Relaxed structures: MgAl2Se4 on Mo0.75W0.25Te2

In the stack, the two sheets are strained by up to about 3% to share a cell.

The stack (Al26Mg13Mo12Se52Te32W4), relaxed in r2SCAN+rVV10:
139
Lattice="14.0633 0 0 -7.0316 12.1792 0 0 0 30.9673" pbc="T T F"
Te -0.004 2.029 6.998
Te 3.511 2.029 6.992
Te 7.028 2.024 6.989
Te 10.551 2.025 6.995
Te -1.757 5.073 6.994
Te 1.754 5.08 6.993
Te 5.272 5.076 6.982
Te 8.793 5.073 6.989
Te -3.515 8.118 6.996
Te 0.001 8.12 6.999
Te 3.515 8.124 6.993
Te 7.038 8.122 6.99
Te -5.274 11.166 6.995
Te -1.76 11.165 6.997
Te 1.758 11.164 6.995
Te 5.276 11.169 6.997
Mo 0.004 0 8.806
Mo 3.511 0.001 8.802
Mo 5.27 3.05 8.789
W 8.787 3.038 8.794
Mo 12.303 3.046 8.805
W 1.753 3.05 8.8
Mo -3.512 6.084 8.799
Mo -0.004 6.09 8.804
Mo 3.519 6.092 8.792
Mo 7.031 6.087 8.787
Mo -5.269 9.138 8.8
W -1.758 9.134 8.807
Mo 1.759 9.139 8.803
W 5.28 9.136 8.798
Mo 0 12.176 8.801
Mo 3.513 12.174 8.805
Te -0.003 2.033 10.615
Te 3.513 2.039 10.602
Te 7.019 2.03 10.597
Te 10.542 2.024 10.61
Te -1.76 5.071 10.614
Te 1.762 5.085 10.604
Te 5.276 5.078 10.589
Te 8.785 5.067 10.594
Te -3.516 8.111 10.609
Te 0.004 8.121 10.614
Te 3.525 8.122 10.603
Te 7.042 8.112 10.598
Te -5.272 11.165 10.615
Te -1.763 11.169 10.611
Te 1.755 11.165 10.615
Te 5.279 11.164 10.613
Se 0.308 0.169 14.398
Se 4.101 1.1 14.412
Se 7.892 2.045 14.417
Se 11.674 2.984 14.404
Se 1.391 3.909 14.408
Se 5.176 4.849 14.43
Se 8.966 5.799 14.42
Se -1.313 6.73 14.404
Se 2.467 7.661 14.411
Se 6.25 8.605 14.414
Se -4.019 9.542 14.406
Se -0.228 10.474 14.403
Se 3.554 11.415 14.402
Al 12.211 0.793 15.451
Al 1.931 1.728 15.455
Al 5.722 2.662 15.455
Al 9.511 3.607 15.451
Al -0.771 4.543 15.452
Al 3.007 5.477 15.459
Al 6.799 6.419 15.454
Al -3.473 7.358 15.452
Al 0.308 8.29 15.457
Al 4.09 9.229 15.456
Al 7.88 10.168 15.45
Al -2.391 11.098 15.454
Al 1.395 12.033 15.455
Se 12.215 0.792 17.741
Se 1.929 1.729 17.744
Se 5.717 2.671 17.742
Se 9.503 3.606 17.739
Se -0.775 4.539 17.741
Se 3.007 5.48 17.748
Se 6.804 6.418 17.741
Se -3.472 7.35 17.741
Se 0.31 8.293 17.746
Se 4.093 9.226 17.745
Se 7.889 10.162 17.739
Se -2.393 11.102 17.744
Se 1.393 12.036 17.744
Mg 0.312 0.156 19.188
Mg 4.097 1.118 19.17
Mg 7.873 2.049 19.165
Mg 11.654 2.974 19.165
Mg 1.384 3.917 19.188
Mg 5.18 4.865 19.165
Mg 8.966 5.787 19.165
Mg -1.31 6.716 19.167
Mg 2.47 7.666 19.201
Mg 6.274 8.602 19.164
Mg -4.004 9.527 19.167
Mg -0.231 10.484 19.197
Mg 3.563 11.415 19.186
Se 6.259 0.487 20.618
Se 10.039 1.419 20.615
Se -0.237 2.352 20.614
Se 3.556 3.298 20.614
Se 7.34 4.232 20.614
Se -2.936 5.164 20.615
Se 0.849 6.103 20.621
Se 4.641 7.044 20.616
Se 8.428 7.976 20.614
Se -1.851 8.91 20.618
Se 1.934 9.855 20.619
Se 5.719 10.781 20.619
Se -4.551 11.721 20.614
Al 6.26 0.483 22.908
Al 10.047 1.42 22.905
Al -0.232 2.356 22.903
Al 3.556 3.293 22.903
Al 7.342 4.23 22.904
Al -2.936 5.167 22.904
Al 0.85 6.103 22.909
Al 4.637 7.039 22.905
Al 8.424 7.977 22.904
Al -1.855 8.915 22.907
Al 1.932 9.851 22.908
Al 5.719 10.787 22.908
Al -4.558 11.724 22.903
Se 0.31 0.17 23.95
Se 4.095 1.107 23.952
Se 7.884 2.044 23.952
Se 11.669 2.981 23.952
Se 1.392 3.917 23.951
Se 5.178 4.854 23.952
Se 8.964 5.791 23.953
Se -1.314 6.728 23.953
Se 2.473 7.665 23.952
Se 6.26 8.601 23.952
Se -4.018 9.538 23.953
Se -0.231 10.476 23.952
Se 3.556 11.413 23.952
